Relaxed structures from a DFT study of Si on C's site near the interface of SiO2 on 4H-SiC(11-20)

They can include metastable forms and reference structures, such as a clean host or a free molecule. Learned potentials proposed many of the starting structures, and made any amorphous part.

A periodic cell (C79H4O57Si107), relaxed in r2SCAN:
247
Lattice="10.6618 0 0 0 10.0772 0 0.455 0.5969 26.1351" pbc="T T T"
C 8.139 2.122 0.533
C 2.853 2.078 0.629
C 6.512 9.515 0.619
Si 8.212 0.208 0.712
C 4.626 7.027 0.685
C 10.1 7.251 0.715
Si 6.4 7.623 0.692
Si 2.922 0.153 0.757
Si 1.048 2.664 0.813
Si 6.367 2.718 0.798
C 0.981 4.545 0.782
Si 4.625 5.15 0.76
Si 9.975 5.376 0.814
C 6.39 4.585 0.856
Si 1.193 7.79 0.907
C 1.177 9.647 0.982
Si 5.551 0.147 2.196
Si 3.717 2.634 2.236
Si 9.045 2.776 2.159
C 7.34 7.129 2.248
Si 9.123 7.82 2.24
C 3.831 9.578 2.239
C 5.498 2.033 2.283
C 0.134 2.132 2.289
C 3.727 4.526 2.282
C 9.086 4.673 2.308
Si 1.967 5.177 2.292
Si 7.302 5.245 2.339
C 2.058 7.037 2.328
Si 3.803 7.686 2.253
C 9.047 9.692 2.258
Si 0.126 0.272 2.414
C 8.168 2.115 3.736
Si 8.155 0.217 3.781
C 2.776 1.946 3.764
Si 1.043 2.707 3.821
Si 6.387 2.696 3.803
C 1.086 4.589 3.83
C 6.4 4.584 3.836
Si 4.627 5.191 3.81
Si 10.002 5.283 3.827
C 4.672 7.089 3.798
C 10.068 7.236 3.786
Si 6.438 7.743 3.786
Si 1.312 7.81 3.83
C 6.413 9.623 3.758
Si 2.853 10.016 3.778
Si 0.089 0.271 5.174
Si 5.52 0.175 5.308
C 0.14 2.138 5.349
C 5.498 2.063 5.328
Si 3.706 2.643 5.303
Si 9.043 2.749 5.304
C 3.734 4.546 5.331
C 9.071 4.637 5.336
C 7.323 7.128 5.32
Si 9.098 7.78 5.318
C 3.773 9.592 5.348
C 9.016 9.66 5.32
Si 1.975 5.205 5.358
Si 7.293 5.236 5.351
C 2.021 7.082 5.385
Si 3.785 7.711 5.351
Si 2.831 0.173 6.834
C 2.823 2.064 6.85
C 8.157 2.096 6.844
C 1.05 9.642 6.751
Si 8.159 0.201 6.856
Si 1.049 2.711 6.878
Si 6.381 2.702 6.866
C 1.067 4.594 6.885
C 6.402 4.588 6.877
Si 4.627 5.199 6.869
Si 9.958 5.239 6.874
C 4.657 7.091 6.871
C 9.968 7.134 6.858
Si 6.421 7.742 6.86
Si 1.08 7.752 6.853
C 6.395 9.63 6.857
Si 0.162 0.192 8.347
C 0.157 2.082 8.408
C 5.489 2.078 8.402
Si 3.711 2.696 8.385
Si 9.046 2.712 8.39
C 3.725 4.585 8.402
C 9.062 4.599 8.401
Si 1.954 5.229 8.412
Si 7.287 5.225 8.409
C 1.959 7.129 8.4
C 7.301 7.119 8.394
Si 3.738 7.736 8.384
Si 9.071 7.751 8.393
C 3.712 9.624 8.383
C 9.052 9.64 8.382
Si 5.489 10.259 8.385
C 2.816 2.071 9.912
C 8.15 2.084 9.927
Si 6.373 2.703 9.945
C 1.062 4.594 9.95
C 6.393 4.591 9.944
Si 4.617 5.218 9.937
Si 9.951 5.228 9.933
C 4.627 7.112 9.911
C 9.959 7.123 9.929
Si 1.067 7.749 9.931
Si 6.402 7.744 9.921
C 1.042 9.639 9.907
C 6.377 9.633 9.924
Si 2.82 10.256 9.918
Si 8.156 10.266 9.92
Si 1.044 2.705 9.954
Si 3.694 2.695 11.442
C 7.309 7.12 11.45
Si 3.732 7.729 11.434
C 5.47 2.082 11.488
C 10.799 2.097 11.513
Si 9.029 2.709 11.466
C 3.723 4.578 11.47
C 9.062 4.596 11.465
Si 1.957 5.227 11.486
Si 7.285 5.223 11.476
C 1.956 7.122 11.465
Si 9.079 7.752 11.465
C 3.703 9.619 11.46
C 9.033 9.639 11.456
Si 5.468 10.268 11.459
Si 10.807 10.275 11.461
C 2.757 2.051 12.92
C 4.671 7.052 12.905
C 8.107 2.063 12.997
Si 6.353 2.705 13.046
C 6.401 4.587 13.03
Si 4.619 5.175 13.013
Si 9.971 5.247 12.983
C 9.975 7.13 13.013
Si 1.093 7.76 13.014
Si 6.406 7.754 12.956
C 1.019 9.636 13.001
C 6.327 9.646 12.992
Si 2.784 10.25 12.991
Si 8.106 10.243 12.99
Si 1.041 2.742 13.066
C 1.102 4.639 13.058
Si 3.585 2.611 14.445
Si 8.992 2.747 14.445
Si 3.868 7.698 14.396
C 9.052 4.626 14.492
Si 7.299 5.314 14.514
C 2.088 7.224 14.538
C 7.279 7.174 14.504
Si 9.039 7.715 14.539
C 3.736 9.539 14.483
C 9.006 9.572 14.471
Si 10.714 10.236 14.503
C 5.374 2.058 14.572
C 10.737 2.053 14.587
C 3.74 4.514 14.595
Si 2.008 5.342 14.609
Si 5.464 10.241 14.58
H 8.517 9.955 15.375
H 2.886 2.096 15.638
O 4.762 7.275 15.731
O 0.978 5.069 15.84
O 3.08 9.493 15.815
O 6.211 9.483 15.835
O 5.482 2.708 15.89
O 6.438 5.024 15.877
Si 10.031 5.32 15.932
O 9.712 6.932 15.868
O 0.58 9.494 15.859
O 8.461 2.347 15.963
O 0.352 2.434 16.001
Si 4.99 4.299 16.002
Si 6.296 7.835 15.955
Si 1.796 8.43 15.961
Si 9.694 2.798 16.948
O 9.62 4.418 17.234
O 4.313 4.615 17.424
O 6.917 7.492 17.408
O 1.635 7.64 17.35
O 9.672 2.028 18.336
Si 7.059 8.105 18.903
Si 4.47 4.279 18.989
Si 1.644 7.794 18.952
O 8.501 8.841 19.041
O 5.759 9.051 19.125
O 3.909 2.817 19.302
O 6.038 4.295 19.348
O 3.209 8.037 19.283
O 0.526 8.893 19.373
O 3.649 10.433 19.666
O 1.297 6.446 19.79
Si 9.263 2.077 19.895
O 3.658 5.327 19.89
Si 4.334 9.017 19.884
Si 9.74 9.171 20.049
O 7.708 2.425 20.093
O 6.989 6.988 20.052
Si 3.231 1.749 20.276
O 1.638 1.993 20.26
O 9.614 0.635 20.492
Si 6.814 3.651 20.614
O 10.084 3.202 20.712
Si 2.368 5.723 20.776
Si 0.907 3.002 21.286
O 7.637 4.845 21.315
O 1.663 4.42 21.401
O 9.626 8.34 21.428
O 4.564 8.628 21.439
Si 6.937 6.286 21.5
O 5.76 3.174 21.713
O 3.643 1.785 21.841
O 2.858 6.672 22.005
O 5.415 6.21 22.061
Si 4.294 7.337 22.385
O 7.714 7.09 22.637
Si 4.954 2.189 22.678
O 0.933 2.347 22.773
Si 8.773 8.273 22.794
O 5.864 0.914 23.018
O 8.018 9.649 23.143
Si 7.186 0.707 23.923
O 8.079 2.066 23.929
O 4.394 7.84 23.923
O 4.56 2.923 24.048
O 9.69 7.846 24.042
O 10.053 3.826 24.074
Si 0.864 3.176 24.154
O 2.239 4.008 24.394
O 7.615 4.597 24.449
O 0.819 9.492 24.506
Si 8.654 3.333 24.764
Si 1.613 0.679 25.147
Si 3.671 3.642 25.165
Si 10.209 8.77 25.246
Si 4.037 8.297 25.429
O 6.55 10.49 25.401
Si 7.804 5.796 25.548
O 7.479 7.41 25.499
O 4.348 5.075 25.574
O 4.018 9.929 25.632
O 9.343 10.124 25.563
O 0.666 2.48 25.675
O 9.407 5.629 25.747
O 2.507 7.821 25.742
H 6.044 2.899 25.764
H 1.961 5.553 26.054

A periodic cell (C79H4O57Si107, charge +3, net moment 1 μB), relaxed in r2SCAN:
247
Lattice="10.6618 0 0 0 10.0772 0 0.455 0.5969 26.1351" pbc="T T T"
C 8.161 2.115 0.519
C 2.884 2.09 0.586
C 6.5 9.524 0.622
Si 2.972 0.172 0.702
Si 8.208 0.211 0.713
C 0.969 4.534 0.749
Si 4.624 5.189 0.728
C 4.592 7.072 0.673
C 10.096 7.248 0.682
Si 6.38 7.629 0.674
Si 1.105 2.658 0.771
Si 6.379 2.733 0.764
C 6.38 4.6 0.823
Si 9.956 5.365 0.782
Si 1.185 7.76 0.845
C 1.215 9.628 0.87
Si 9.045 2.752 2.14
Si 0.176 0.224 2.218
Si 5.562 0.168 2.194
C 0.173 2.077 2.245
Si 3.754 2.697 2.193
C 3.72 4.575 2.249
C 7.32 7.125 2.226
Si 9.09 7.786 2.205
C 3.787 9.614 2.244
C 5.511 2.053 2.26
C 9.078 4.641 2.276
Si 1.949 5.176 2.277
Si 7.289 5.238 2.313
C 2.006 7.091 2.335
Si 3.782 7.709 2.26
C 9.101 9.669 2.265
C 2.834 2.068 3.743
C 8.181 2.106 3.721
C 6.429 9.63 3.748
Si 2.975 0.217 3.77
Si 8.185 0.218 3.782
Si 1.061 2.705 3.803
Si 6.393 2.705 3.795
C 1.063 4.583 3.814
C 6.394 4.59 3.818
Si 4.625 5.213 3.802
Si 9.945 5.212 3.821
C 4.656 7.11 3.784
C 9.955 7.148 3.773
Si 1.08 7.576 3.837
Si 6.434 7.742 3.782
Si 5.528 0.191 5.307
C 0.171 2.079 5.32
C 5.505 2.077 5.319
Si 3.733 2.704 5.332
Si 9.037 2.72 5.307
C 3.728 4.59 5.325
C 9.061 4.602 5.339
C 7.297 7.12 5.319
Si 3.759 7.728 5.329
Si 9.061 7.74 5.344
C 3.72 9.62 5.311
C 9.063 9.634 5.307
Si 1.958 5.199 5.363
Si 7.277 5.224 5.359
C 1.968 7.126 5.358
Si 0.101 0.238 5.463
C 2.834 2.08 6.844
C 8.164 2.085 6.841
C 6.387 9.629 6.842
Si 2.847 0.194 6.876
Si 8.155 0.198 6.885
Si 1.068 2.712 6.901
Si 6.384 2.708 6.883
C 1.059 4.595 6.878
C 6.39 4.593 6.876
Si 4.618 5.22 6.887
Si 9.943 5.224 6.893
C 4.622 7.116 6.852
C 9.951 7.122 6.861
Si 1.058 7.732 6.904
Si 6.399 7.738 6.871
C 1.072 9.624 6.851
Si 0.15 0.198 8.438
C 0.16 2.084 8.41
C 5.494 2.08 8.403
Si 3.72 2.706 8.412
Si 9.044 2.713 8.415
C 3.723 4.591 8.403
C 9.053 4.596 8.405
Si 1.951 5.223 8.439
Si 7.277 5.225 8.429
C 1.952 7.12 8.409
C 7.282 7.12 8.393
Si 3.729 7.74 8.405
Si 9.053 7.743 8.42
C 3.719 9.629 8.389
C 9.046 9.635 8.393
Si 5.494 10.266 8.411
C 2.817 2.075 9.916
C 8.149 2.083 9.934
C 4.618 7.114 9.913
C 9.949 7.121 9.936
Si 6.392 7.744 9.944
C 1.044 9.636 9.941
C 6.374 9.633 9.932
Si 2.822 10.262 9.948
Si 1.045 2.709 9.983
Si 6.374 2.706 9.969
C 1.056 4.594 9.957
C 6.388 4.593 9.95
Si 4.613 5.222 9.96
Si 9.944 5.226 9.957
Si 1.057 7.743 9.962
Si 8.147 10.266 9.953
C 5.47 2.083 11.496
C 10.798 2.097 11.522
Si 3.695 2.698 11.465
Si 9.027 2.709 11.491
C 3.718 4.579 11.478
C 9.056 4.596 11.475
Si 1.953 5.227 11.511
Si 7.28 5.224 11.498
C 1.95 7.121 11.475
C 7.301 7.121 11.457
Si 3.725 7.73 11.455
Si 9.07 7.751 11.492
C 3.701 9.62 11.47
C 9.03 9.638 11.471
Si 5.465 10.27 11.484
Si 10.802 10.277 11.504
C 2.756 2.052 12.929
C 4.665 7.052 12.913
C 8.105 2.064 13.009
C 6.396 4.587 13.041
Si 4.615 5.176 13.036
Si 9.966 5.247 13.006
C 9.968 7.13 13.026
Si 1.086 7.759 13.038
Si 6.4 7.755 12.976
C 1.016 9.636 13.024
C 6.323 9.646 13.004
Si 8.1 10.244 13.016
Si 2.78 10.252 13.015
Si 1.04 2.743 13.089
Si 6.352 2.707 13.068
C 1.097 4.638 13.07
Si 3.861 7.698 14.411
Si 3.583 2.61 14.465
Si 8.991 2.747 14.466
C 9.048 4.625 14.507
Si 7.295 5.313 14.534
C 2.083 7.223 14.548
C 7.273 7.172 14.515
C 3.732 9.539 14.499
C 9.001 9.572 14.49
Si 10.709 10.236 14.535
C 5.372 2.057 14.588
C 10.738 2.053 14.602
C 3.735 4.514 14.609
Si 2.005 5.343 14.631
Si 9.032 7.716 14.563
Si 5.459 10.242 14.604
H 8.51 9.954 15.393
H 2.874 2.087 15.648
O 4.755 7.268 15.739
O 3.074 9.491 15.825
O 6.207 9.477 15.848
O 5.472 2.708 15.903
O 6.431 5.023 15.891
O 0.973 5.068 15.853
O 9.708 6.931 15.883
O 0.574 9.487 15.883
O 8.464 2.341 15.98
O 0.357 2.439 16.008
Si 4.984 4.299 16.021
Si 10.026 5.32 15.955
Si 6.287 7.83 15.969
Si 1.793 8.426 15.979
Si 9.7 2.796 16.962
O 9.617 4.414 17.252
O 4.303 4.607 17.447
O 6.904 7.481 17.42
O 1.645 7.618 17.357
O 9.702 2.016 18.346
Si 7.055 8.124 18.897
Si 4.482 4.21 18.992
Si 1.657 7.739 18.958
O 8.505 8.851 19.015
O 5.746 9.068 19.119
O 4.097 2.669 19.235
O 3.241 7.909 19.296
O 6.04 4.348 19.381
O 0.551 8.852 19.389
O 3.504 10.327 19.662
O 1.284 6.396 19.797
Si 9.264 2.044 19.892
Si 4.314 8.97 19.859
O 3.568 5.108 19.959
Si 9.752 9.148 20.018
O 7.712 2.418 20.076
O 7.003 7.034 20.077
Si 3.274 1.711 20.207
O 1.713 2.121 20.189
O 9.631 0.607 20.495
Si 6.845 3.662 20.599
O 10.075 3.148 20.757
Si 2.329 5.679 20.807
Si 0.919 3.005 21.259
O 7.676 4.85 21.307
O 9.604 8.308 21.399
O 4.572 8.616 21.427
O 1.55 4.46 21.546
Si 6.948 6.278 21.487
O 5.823 3.179 21.739
O 3.686 1.753 21.783
O 5.423 6.183 22.048
O 2.865 6.646 22.008
Si 4.305 7.315 22.343
Si 4.98 2.173 22.625
O 7.703 7.06 22.673
O 0.997 2.294 22.762
Si 8.767 8.241 22.757
O 5.873 0.901 23.029
O 8.043 9.618 23.184
Si 7.2 0.694 23.904
O 8.119 2.043 23.921
O 4.413 7.827 23.898
O 4.53 2.888 24.01
Si 0.892 3.249 24.03
O 9.716 7.821 24.008
O 10.082 3.842 24.115
O 2.242 4.05 24.401
O 7.614 4.579 24.434
O 0.772 9.584 24.439
Si 8.656 3.325 24.732
Si 3.707 3.678 25.106
Si 10.19 8.764 25.191
Si 1.455 0.697 25.253
Si 4.036 8.312 25.367
O 6.569 10.524 25.415
O 0.819 2.317 25.504
O 4.36 5.103 25.543
Si 7.788 5.809 25.502
O 7.461 7.426 25.486
O 3.992 9.962 25.558
O 9.354 10.117 25.587
H 6.057 2.898 25.734
O 9.388 5.645 25.722
O 2.504 7.817 25.698
H 1.953 5.543 26.023

A periodic cell (C79H4O57Si107, charge +2), relaxed in r2SCAN:
247
Lattice="10.6618 0 0 0 10.0772 0 0.455 0.5969 26.1351" pbc="T T T"
C 8.147 2.117 0.514
C 2.874 2.106 0.592
C 6.5 9.521 0.615
Si 2.929 0.188 0.703
Si 8.208 0.209 0.672
Si 4.623 5.185 0.747
C 4.603 7.065 0.7
C 10.095 7.242 0.693
Si 6.383 7.627 0.688
Si 1.077 2.691 0.76
Si 6.373 2.727 0.771
C 0.988 4.572 0.786
C 6.379 4.594 0.842
Si 9.966 5.366 0.797
C 1.206 9.631 0.789
Si 1.184 7.78 0.852
Si 0.133 0.265 2.031
Si 9.046 2.753 2.134
Si 5.553 0.17 2.193
Si 3.743 2.694 2.192
C 7.327 7.125 2.236
Si 9.1 7.789 2.205
C 3.776 9.623 2.247
C 9.094 9.674 2.237
C 0.172 2.09 2.256
C 5.506 2.053 2.27
C 3.72 4.577 2.269
C 9.08 4.642 2.289
Si 1.952 5.202 2.294
Si 7.294 5.236 2.324
Si 3.778 7.72 2.271
C 2.006 7.115 2.356
C 8.184 2.106 3.722
C 6.437 9.629 3.747
Si 2.951 0.197 3.783
Si 8.198 0.219 3.766
C 2.831 2.059 3.752
Si 1.061 2.696 3.802
Si 6.395 2.701 3.796
C 1.068 4.581 3.825
C 6.398 4.588 3.829
Si 4.629 5.212 3.808
Si 9.958 5.219 3.825
C 4.662 7.111 3.793
C 9.968 7.157 3.778
Si 6.439 7.742 3.784
Si 1.094 7.645 3.857
Si 5.535 0.186 5.305
C 0.181 2.065 5.326
C 5.511 2.073 5.325
Si 3.735 2.696 5.328
Si 9.051 2.711 5.303
C 3.733 4.584 5.334
C 9.07 4.597 5.344
C 7.305 7.116 5.324
Si 3.765 7.725 5.336
Si 9.07 7.74 5.339
C 3.737 9.616 5.321
C 9.079 9.632 5.299
Si 0.146 0.207 5.428
Si 1.962 5.199 5.364
Si 7.286 5.219 5.36
C 1.977 7.118 5.371
C 8.173 2.081 6.842
C 6.402 9.626 6.843
Si 2.857 0.185 6.877
Si 8.173 0.193 6.873
C 2.842 2.072 6.85
Si 1.073 2.701 6.896
Si 6.392 2.702 6.88
C 1.066 4.587 6.884
C 6.399 4.588 6.882
Si 4.625 5.214 6.886
Si 9.952 5.22 6.891
C 4.633 7.11 6.86
C 9.96 7.118 6.864
Si 1.071 7.727 6.907
Si 6.409 7.735 6.87
C 1.082 9.618 6.866
C 0.168 2.078 8.415
C 5.502 2.075 8.406
Si 3.727 2.699 8.408
Si 9.053 2.706 8.41
C 3.731 4.585 8.408
C 9.062 4.591 8.409
Si 1.958 5.216 8.437
Si 7.285 5.22 8.427
C 1.962 7.112 8.417
C 7.292 7.115 8.396
Si 3.739 7.734 8.405
Si 9.064 7.739 8.416
C 3.731 9.623 8.394
C 9.057 9.63 8.393
Si 0.163 10.268 8.431
Si 5.506 10.26 8.406
C 2.825 2.07 9.918
C 8.157 2.078 9.935
C 4.628 7.109 9.918
C 9.958 7.116 9.938
Si 6.402 7.739 9.941
C 1.052 9.632 9.945
C 6.384 9.629 9.933
Si 2.831 10.256 9.946
Si 8.157 10.261 9.947
Si 1.052 2.703 9.979
Si 6.382 2.701 9.966
C 1.064 4.588 9.96
C 6.396 4.588 9.953
Si 4.621 5.216 9.958
Si 9.952 5.221 9.954
Si 1.067 7.739 9.962
C 5.477 2.079 11.496
C 10.805 2.092 11.524
Si 3.702 2.693 11.462
Si 9.035 2.704 11.488
C 3.726 4.574 11.479
C 9.065 4.591 11.476
Si 1.96 5.222 11.509
Si 7.288 5.22 11.496
C 1.959 7.116 11.479
C 7.31 7.116 11.458
Si 3.734 7.725 11.454
Si 9.079 7.747 11.488
C 3.709 9.615 11.473
C 9.038 9.633 11.47
Si 5.473 10.265 11.48
Si 10.811 10.272 11.501
C 2.763 2.048 12.929
C 4.673 7.048 12.915
C 8.112 2.059 13.008
C 6.404 4.583 13.041
Si 4.622 5.171 13.032
Si 9.973 5.243 13.004
C 9.976 7.125 13.026
Si 1.094 7.755 13.038
Si 6.408 7.75 12.974
C 1.023 9.631 13.024
C 6.331 9.642 13.004
Si 2.788 10.247 13.013
Si 8.108 10.239 13.012
Si 1.047 2.739 13.087
Si 6.359 2.702 13.065
C 1.104 4.635 13.07
Si 3.868 7.694 14.411
Si 3.59 2.606 14.462
Si 8.998 2.743 14.464
C 9.055 4.621 14.506
Si 7.302 5.309 14.532
C 7.281 7.168 14.514
C 3.739 9.536 14.498
C 9.009 9.568 14.488
Si 10.716 10.234 14.53
C 10.744 2.05 14.601
C 5.379 2.054 14.586
C 3.742 4.51 14.604
Si 2.012 5.339 14.629
C 2.09 7.219 14.551
Si 9.04 7.711 14.56
Si 5.466 10.238 14.6
H 8.518 9.95 15.391
H 2.883 2.087 15.647
O 4.763 7.266 15.739
O 3.082 9.489 15.826
O 6.215 9.475 15.846
O 5.479 2.705 15.902
O 6.437 5.019 15.889
O 0.98 5.064 15.853
O 9.715 6.927 15.882
O 0.581 9.49 15.88
O 8.47 2.337 15.977
O 0.361 2.435 16.008
Si 4.989 4.297 16.017
Si 10.033 5.315 15.954
Si 6.296 7.828 15.966
Si 1.798 8.426 15.98
Si 9.704 2.79 16.963
O 9.623 4.409 17.25
O 4.294 4.615 17.429
O 6.916 7.478 17.414
O 1.634 7.629 17.361
O 9.701 2.012 18.346
Si 7.047 8.106 18.902
Si 4.453 4.27 18.991
Si 1.633 7.783 18.962
O 8.489 8.839 19.042
O 5.745 9.052 19.116
O 3.925 2.792 19.296
O 6.024 4.31 19.345
O 3.202 8.01 19.299
O 0.519 8.886 19.384
O 3.612 10.411 19.681
O 1.274 6.438 19.799
Si 9.259 2.061 19.894
O 3.626 5.291 19.909
Si 4.323 9.005 19.879
Si 9.729 9.163 20.045
O 7.702 2.42 20.058
O 6.969 6.993 20.055
Si 3.22 1.742 20.266
O 1.631 2.009 20.262
O 9.6 0.622 20.508
Si 6.817 3.648 20.585
O 10.06 3.185 20.737
Si 2.342 5.718 20.785
Si 0.891 3.007 21.285
O 7.633 4.837 21.307
O 1.624 4.431 21.438
O 9.602 8.323 21.426
O 4.572 8.617 21.437
Si 6.911 6.267 21.484
O 5.777 3.155 21.696
O 3.628 1.788 21.84
O 2.841 6.671 22.014
O 5.391 6.175 22.053
Si 4.288 7.32 22.362
O 7.661 7.081 22.641
Si 4.948 2.195 22.65
O 0.93 2.359 22.791
Si 8.732 8.251 22.771
O 5.835 0.913 23.036
O 8.006 9.637 23.157
Si 7.172 0.706 23.902
O 8.079 2.058 23.921
O 4.406 7.831 23.912
O 4.564 2.949 24.025
O 10.032 3.876 24.042
O 9.623 7.801 24.041
Si 0.854 3.254 24.125
O 2.244 4.075 24.366
O 7.59 4.596 24.442
O 0.818 9.377 24.405
Si 8.647 3.344 24.718
Si 1.699 10.643 24.87
Si 3.678 3.697 25.111
Si 10.191 8.735 25.199
Si 4.049 8.291 25.401
O 6.554 10.506 25.407
Si 7.786 5.804 25.524
O 7.444 7.416 25.498
O 0.705 2.561 25.634
O 4.349 5.118 25.562
O 4.003 9.94 25.589
O 9.375 10.114 25.553
H 6.044 2.897 25.747
O 9.386 5.632 25.745
O 2.529 7.785 25.737
H 1.964 5.576 26.053

A periodic cell (C79H4O57Si107, charge +4), relaxed in r2SCAN:
247
Lattice="10.6618 0 0 0 10.0772 0 0.455 0.5969 26.1351" pbc="T T T"
C 8.192 2.128 0.538
C 2.889 2.074 0.58
C 4.596 7.092 0.636
C 6.581 9.508 0.564
Si 2.915 0.166 0.674
Si 4.626 5.194 0.701
C 10.093 7.205 0.682
Si 6.398 7.619 0.655
Si 8.242 0.252 0.784
Si 1.143 2.651 0.809
Si 6.394 2.736 0.76
C 0.978 4.512 0.752
C 6.387 4.603 0.812
Si 9.961 5.319 0.802
Si 1.19 7.74 0.872
C 1.165 9.619 0.944
Si 5.579 0.16 2.176
C 5.526 2.046 2.246
Si 3.769 2.693 2.183
Si 9.061 2.747 2.171
C 3.732 4.574 2.232
C 7.315 7.122 2.222
Si 3.793 7.706 2.245
Si 9.078 7.777 2.217
C 3.789 9.613 2.201
C 0.185 2.063 2.261
C 9.078 4.631 2.289
Si 1.963 5.162 2.282
Si 7.287 5.233 2.315
C 2.013 7.076 2.344
C 9.11 9.663 2.308
Si 0.224 0.193 2.41
Si 3.015 0.233 3.749
C 2.847 2.074 3.735
C 8.182 2.099 3.731
C 6.418 9.626 3.744
Si 8.172 0.212 3.81
Si 1.071 2.71 3.817
Si 6.395 2.702 3.798
C 1.068 4.585 3.818
C 6.394 4.587 3.815
Si 4.627 5.21 3.798
Si 9.944 5.203 3.835
C 4.655 7.109 3.773
C 9.952 7.14 3.772
Si 1.078 7.519 3.847
Si 6.43 7.738 3.785
Si 5.523 0.193 5.311
C 0.169 2.086 5.326
C 5.506 2.077 5.317
Si 3.738 2.707 5.338
Si 9.034 2.722 5.321
C 3.73 4.592 5.321
C 9.058 4.602 5.345
C 7.294 7.119 5.317
Si 3.758 7.727 5.327
C 3.71 9.619 5.298
C 9.052 9.631 5.323
Si 1.961 5.196 5.375
Si 7.274 5.223 5.363
C 1.968 7.127 5.365
Si 9.056 7.738 5.356
Si 10.738 0.253 5.491
C 2.832 2.083 6.841
C 8.16 2.086 6.847
C 4.618 7.118 6.848
C 1.068 9.624 6.844
C 6.377 9.629 6.841
Si 2.841 0.199 6.875
Si 8.143 0.2 6.903
Si 1.067 2.716 6.912
Si 6.381 2.71 6.89
C 1.057 4.597 6.881
C 6.388 4.594 6.876
Si 4.617 5.223 6.892
Si 9.94 5.225 6.904
C 9.948 7.121 6.863
Si 1.052 7.733 6.913
Si 6.394 7.739 6.876
Si 5.486 0.191 8.417
Si 10.804 0.202 8.447
C 0.156 2.087 8.412
C 5.489 2.082 8.403
Si 3.717 2.709 8.417
Si 9.04 2.716 8.424
C 3.719 4.595 8.402
C 9.049 4.598 8.408
Si 1.949 5.227 8.447
Si 7.273 5.227 8.434
C 1.948 7.122 8.41
C 7.277 7.122 8.392
Si 3.724 7.743 8.408
Si 9.047 7.745 8.428
C 3.713 9.631 8.383
C 9.04 9.636 8.398
C 2.812 2.078 9.916
C 8.144 2.085 9.936
C 4.613 7.117 9.912
C 9.944 7.123 9.937
Si 6.386 7.747 9.948
C 1.04 9.638 9.941
C 6.368 9.636 9.931
Si 1.042 2.713 9.991
Si 6.369 2.709 9.975
C 1.052 4.597 9.958
C 6.383 4.596 9.951
Si 4.609 5.225 9.965
Si 9.94 5.229 9.964
Si 1.052 7.746 9.967
Si 2.816 10.266 9.951
Si 8.14 10.269 9.962
C 5.464 2.087 11.496
C 10.792 2.1 11.524
Si 3.69 2.702 11.469
Si 9.023 2.713 11.495
C 3.714 4.582 11.479
C 9.051 4.599 11.477
Si 1.949 5.231 11.516
Si 7.275 5.228 11.502
C 1.945 7.124 11.476
C 7.296 7.124 11.456
Si 3.719 7.733 11.457
Si 9.065 7.754 11.496
C 3.695 9.623 11.469
C 9.025 9.641 11.473
Si 5.458 10.274 11.488
Si 10.795 10.281 11.509
C 2.751 2.056 12.93
C 4.66 7.056 12.912
C 8.099 2.067 13.007
C 6.39 4.59 13.041
Si 4.61 5.179 13.039
Si 9.962 5.252 13.01
C 9.963 7.133 13.027
Si 1.079 7.763 13.04
Si 6.393 7.759 12.977
C 1.01 9.639 13.024
C 6.317 9.65 13.005
Si 8.093 10.248 13.02
Si 2.774 10.256 13.017
Si 1.036 2.748 13.093
Si 6.347 2.71 13.071
C 1.092 4.642 13.071
Si 3.854 7.701 14.41
Si 3.577 2.613 14.469
Si 8.985 2.751 14.463
C 9.043 4.628 14.508
Si 7.292 5.316 14.534
C 2.076 7.226 14.546
C 7.268 7.175 14.512
C 3.726 9.543 14.499
C 8.995 9.575 14.492
Si 10.702 10.241 14.537
C 5.366 2.061 14.591
C 10.731 2.056 14.603
C 3.729 4.518 14.611
Si 1.999 5.346 14.635
Si 9.026 7.719 14.565
Si 5.453 10.246 14.607
H 8.503 9.958 15.396
H 2.866 2.089 15.649
O 4.748 7.268 15.736
O 3.069 9.493 15.825
O 6.202 9.478 15.849
O 5.464 2.712 15.906
O 6.428 5.027 15.891
O 0.966 5.071 15.857
O 9.7 6.935 15.885
O 0.568 9.492 15.884
O 8.45 2.345 15.973
O 0.345 2.443 16.009
Si 4.981 4.305 16.021
Si 10.02 5.323 15.958
Si 6.279 7.831 15.961
Si 1.786 8.43 15.975
Si 9.684 2.8 16.955
O 9.607 4.416 17.254
O 1.633 7.616 17.35
O 6.895 7.479 17.413
O 4.309 4.621 17.451
O 9.667 2.012 18.337
Si 1.64 7.741 18.947
Si 7.042 8.145 18.875
Si 4.487 4.225 18.994
O 8.487 8.884 18.987
O 5.727 9.079 19.1
O 4.163 2.667 19.231
O 3.224 7.901 19.296
O 6.033 4.406 19.416
O 0.54 8.865 19.375
O 3.474 10.33 19.618
O 1.257 6.402 19.794
Si 4.292 8.979 19.832
Si 9.243 2.059 19.881
O 3.533 5.086 19.96
Si 9.737 9.172 19.982
O 1.748 2.177 20.138
O 7.699 2.449 20.101
O 7.004 7.068 20.071
Si 3.296 1.718 20.17
O 9.612 0.621 20.494
Si 6.842 3.701 20.619
O 10.077 3.159 20.73
Si 2.304 5.688 20.801
Si 0.926 3.02 21.213
O 7.672 4.892 21.332
O 9.579 8.322 21.365
O 4.548 8.645 21.409
Si 6.919 6.312 21.473
O 1.526 4.476 21.566
O 3.716 1.73 21.75
O 5.829 3.219 21.775
O 5.394 6.207 22.027
O 2.837 6.664 21.997
Si 4.275 7.34 22.317
Si 4.998 2.156 22.6
O 1.015 2.263 22.698
O 7.64 7.127 22.669
Si 8.766 8.241 22.722
O 5.941 0.893 22.965
O 8.171 9.625 23.314
Si 7.226 0.706 23.888
O 9.765 7.727 23.926
O 4.378 7.848 23.877
O 8.172 2.031 23.956
O 4.536 2.801 24.024
Si 0.945 3.205 23.966
O 10.143 3.803 24.146
O 2.267 4.014 24.39
O 7.652 4.573 24.423
O 0.879 9.511 24.503
Si 8.697 3.333 24.74
Si 3.729 3.644 25.093
Si 10.301 8.564 25.131
Si 4.001 8.346 25.338
O 0.919 2.225 25.428
O 6.582 10.508 25.388
O 4.38 5.072 25.524
Si 7.807 5.797 25.498
O 7.515 7.422 25.479
O 3.884 9.997 25.501
Si 0.724 0.602 25.6
H 6.1 2.888 25.717
O 9.408 5.617 25.724
O 2.5 7.789 25.728
O 9.713 10.266 25.682
H 1.956 5.516 26.019
